Relaxed point defects in Pr2Br5 (P21/m)

Each is one defect in a periodic cell, named by the atoms that it adds and removes. Nearby atoms may have rearranged, and its site needn't be the most stable one. Unless it was free, the lattice is the bulk crystal's, which may come from another functional.

One Pr vacancy (Br60Pr23, net moment 3 μB), relaxed in r2SCAN+rVV10:
83
Lattice="0 -12.5582 0 -7.6377 0 -13.273 0.3427 0 -26.6655" pbc="T T T"
Pr -6.772 -11.518 -35.397
Pr -6.77 -7.319 -35.398
Pr -6.777 -3.138 -35.382
Br -5.884 -9.414 -33.44
Br -5.866 -5.235 -33.413
Br -5.872 -1.045 -33.423
Br -3.127 -9.296 -31.028
Br -3.084 -1.22 -30.999
Br -3.148 -5.154 -30.917
Br -6.12 -11.51 -30.304
Br -6.083 -7.323 -30.233
Br -6.089 -3.126 -30.204
Pr -2.974 -7.397 -28.812
Pr -3.191 -2.995 -28.666
Br -0.694 -9.169 -28.301
Br -0.876 -5.154 -28.313
Br -0.739 -1.362 -28.342
Br -4.666 -9.418 -27.531
Br -4.769 -5.271 -27.494
Br -4.848 -1.008 -27.445
Br -2.31 -11.624 -25.726
Br -2.293 -7.22 -25.737
Br -2.399 -3.145 -25.687
Br -6.271 -7.401 -24.971
Br -6.325 -3.177 -24.987
Br -6.301 -11.389 -24.944
Pr -3.885 -9.467 -24.721
Pr -4.17 -5.242 -24.452
Pr -4.172 -1.013 -24.53
Br -1.041 -9.414 -23.067
Br -1.074 -5.232 -22.999
Br -1.054 -1.054 -22.99
Br -3.967 -7.443 -22.361
Br -4.004 -11.427 -22.338
Br -3.939 -3.112 -22.32
Pr -6.938 -7.199 -22.058
Pr -6.899 -3.143 -22.053
Pr -6.968 -11.629 -22.008
Br -6.078 -9.401 -20.15
Br -5.969 -5.229 -20.074
Br -6.009 -1.066 -20.035
Br -1.277 -11.506 -19.866
Br -1.254 -7.324 -19.843
Br -1.245 -3.137 -19.827
Pr -0.346 -9.439 -17.862
Pr -0.359 -1.01 -17.856
Pr -0.347 -5.236 -17.85
Br -3.335 -9.457 -17.594
Br -3.316 -5.21 -17.595
Br -3.352 -1.026 -17.573
Br -6.155 -7.316 -16.985
Br -6.287 -3.195 -16.988
Br -6.417 -11.469 -16.901
Pr -3.084 -7.328 -15.45
Pr -3.041 -11.51 -15.403
Pr -3.07 -3.133 -15.425
Br -0.936 -9.402 -14.888
Br -0.952 -5.237 -14.879
Br -0.938 -1.051 -14.88
Br -4.895 -9.427 -14.243
Br -4.899 -5.228 -14.234
Br -4.897 -1.037 -14.237
Br -2.58 -7.334 -12.365
Br -2.582 -3.13 -12.362
Br -2.564 -11.507 -12.338
Br -6.533 -11.521 -11.705
Br -6.53 -7.31 -11.708
Br -6.53 -3.142 -11.693
Pr -4.419 -9.419 -11.187
Pr -4.392 -5.232 -11.164
Pr -4.402 -1.043 -11.159
Br -1.089 -9.417 -9.66
Br -1.21 -5.19 -9.722
Br -1.227 -1.086 -9.665
Br -4.128 -11.49 -9.009
Br -4.129 -7.341 -9.018
Br -4.141 -3.142 -8.994
Br -1.436 -7.261 -6.615
Br -1.443 -11.516 -6.451
Br -1.368 -3.198 -6.494
Pr -0.59 -9.269 -4.528
Pr -0.509 -5.36 -4.55
Pr -0.53 -1.063 -4.529
